Relaxed structures from a DFT study of N on O's site in amorphous In-Ga-Zn oxide (In:Ga:Zn = 2:1:1)

They can include metastable forms and reference structures, such as a clean host or a free molecule. Learned potentials proposed many of the starting structures, and made any amorphous part.

A periodic cell (Ga18In36NO98Zn18, charge -1), relaxed in HSE06:
171
Lattice="13.1053 0 0 0 13.1053 0 0 0 13.1053" pbc="T T T"
O 4.874 11.398 0.099
O 2.138 2.144 0.234
O 10.534 6.743 0.303
O 8.958 4.374 0.376
In 11.098 4.659 0.351
O 2.303 5.463 0.394
In 2.805 11.053 0.444
O 12.353 1.022 0.534
Zn 11.937 11.884 0.471
In 8.577 0.002 0.594
O 6.499 0.491 0.575
Ga 1.069 0.695 0.672
In 7.995 6.304 0.778
Ga 8.989 9.763 0.836
In 4.381 5.56 0.895
O 7.74 8.383 1.014
In 5.733 2.356 1.073
O 1.854 9.366 1.232
In 1.026 6.902 1.341
O 10.327 12.431 1.543
O 12.628 5.464 1.587
O 4.877 8.726 1.579
O 6.234 5.79 1.889
O 8.894 1.568 2.037
In 5.436 12.133 2.024
In 10.966 1.335 2.112
O 12.61 11.192 2.089
O 4.329 1.341 2.248
O 10.894 3.461 2.248
In 2.599 2.662 2.262
Ga 0.428 9.703 2.346
O 1.53 0.36 2.434
O 12.672 8.11 2.398
In 8.848 3.853 2.501
In 10.671 7.616 2.478
O 9.844 9.558 2.463
O 6.974 10.795 2.538
O 3.543 11.23 2.461
O 6.885 3.102 2.562
O 3.868 4.307 2.616
O 9.195 6.074 2.684
O 2.557 7.091 2.725
O 0.586 2.884 2.824
In 6.566 8.771 2.787
In 3.265 9.026 2.919
In 12.505 4.415 3.333
In 10.865 11.279 3.272
O 6.261 0.127 3.632
Zn 7.618 1.444 3.56
In 5.854 4.51 3.735
Zn 2.266 12.054 3.705
O 11.612 0.55 3.903
Zn 3.062 5.667 3.858
O 1.468 9.897 3.929
In 0.489 1.201 4.135
Ga 4.597 1.241 4.13
Zn 7.569 11.689 4.161
O 2.715 2.123 4.378
O 4.764 9.145 4.379
O 6.969 7.674 4.459
O 7.902 4.534 4.61
O 9.399 11.819 4.601
O 10.331 7.801 4.66
O 4.75 5.854 4.799
In 8.633 6.51 4.809
O 3.892 12.768 4.84
O 8.817 1.783 4.965
O 5.443 2.657 4.972
O 11.537 5.017 4.973
O 11.914 10.404 4.983
O 1.74 5.08 5.167
Zn 10.104 0.421 5.256
Ga 0.307 9.342 5.291
O 1.116 12.652 5.291
Ga 5.135 7.56 5.359
Zn 4.732 10.92 5.351
O 0.273 7.506 5.537
Ga 2.022 3.308 5.631
O 0.275 2.642 5.697
Zn 10.369 9.497 5.737
O 6.594 11.076 5.709
O 3.098 7.724 6.099
In 8.172 3.212 6.287
In 11.507 6.77 6.274
Ga 1.715 6.537 6.395
In 11.953 3.768 6.62
In 2.837 12.951 6.683
O 9.465 6.326 6.777
O 3.496 10.987 6.801
Zn 4.923 2.554 6.864
O 0.715 10.161 6.935
In 12.877 12.107 6.881
O 11.01 0.067 6.981
O 5.763 7.366 7.038
O 2.953 2.861 7.096
O 10.057 3.168 7.182
O 9.313 10.241 7.177
Ga 7.524 10.684 7.158
O 11.241 8.557 7.384
In 2.6 9.258 7.396
O 6.852 2.064 7.492
O 4.457 0.616 7.847
O 12.177 5.437 7.811
O 1.141 0.332 7.867
Zn 6.346 0.259 7.864
O 7.502 4.671 7.852
Zn 5.776 5.687 7.872
O 2.166 5.392 7.975
O 1.053 7.813 8.114
Zn 10.703 1.699 8.168
O 7.798 12.235 8.18
O 4.971 3.988 8.365
Ga 8.939 5.67 8.399
Zn 5.431 8.479 8.546
O 6.93 9.646 8.522
In 10.009 11.982 8.485
O 12.401 2.729 8.629
Ga 3.122 3.907 8.698
In 12.707 9.251 8.749
In 9.652 8.756 8.788
O 12.086 11.339 8.767
Ga 0.755 1.672 9.065
Zn 6.707 3.256 9.062
O 3.76 9.245 9.089
Ga 1.349 6.425 9.267
O 8.359 7.26 9.271
Zn 3.509 0.603 9.578
O 9.999 0.731 9.646
O 2.35 2.405 9.682
O 5.579 6.736 9.706
In 11.755 4.46 9.764
O 9.76 4.88 9.837
O 9.316 10.562 9.941
O 2.487 12.072 9.992
O 11.293 8.306 10.08
Ga 3.621 10.665 10.201
In 7.228 10.864 10.198
O 0.242 5.497 10.444
O 5.238 11.486 10.351
O 0.748 9.831 10.473
O 0.11 0.875 10.581
O 7.704 2.821 10.608
O 3.413 4.599 10.56
N 2.431 7.101 10.647
Ga 8.549 1.207 10.722
Ga 7.114 7.289 10.659
In 0.449 11.911 10.675
Ga 4.118 6.356 10.797
O 7.416 12.9 10.912
O 4.415 1.258 11.164
O 6.69 9.006 11.269
Zn 8.593 4.372 11.436
Ga 1.733 8.607 11.443
Zn 10.085 10.986 11.645
In 11.519 1.316 11.675
O 11.495 3.497 11.74
O 11.659 12.105 11.718
In 3.297 2.877 11.756
Zn 1.565 5.677 11.811
O 7.673 6.063 11.838
O 3.251 9.716 11.869
In 5.578 12.885 11.881
In 11.52 7.981 12.076
O 9.534 1.203 12.289
O 4.815 6.899 12.418
O 0.436 7.768 12.555
In 5.225 8.971 12.718
O 1.318 12.238 12.797
O 10.557 9.583 12.888
O 8.427 11.182 12.884
O 4.79 3.674 13.011
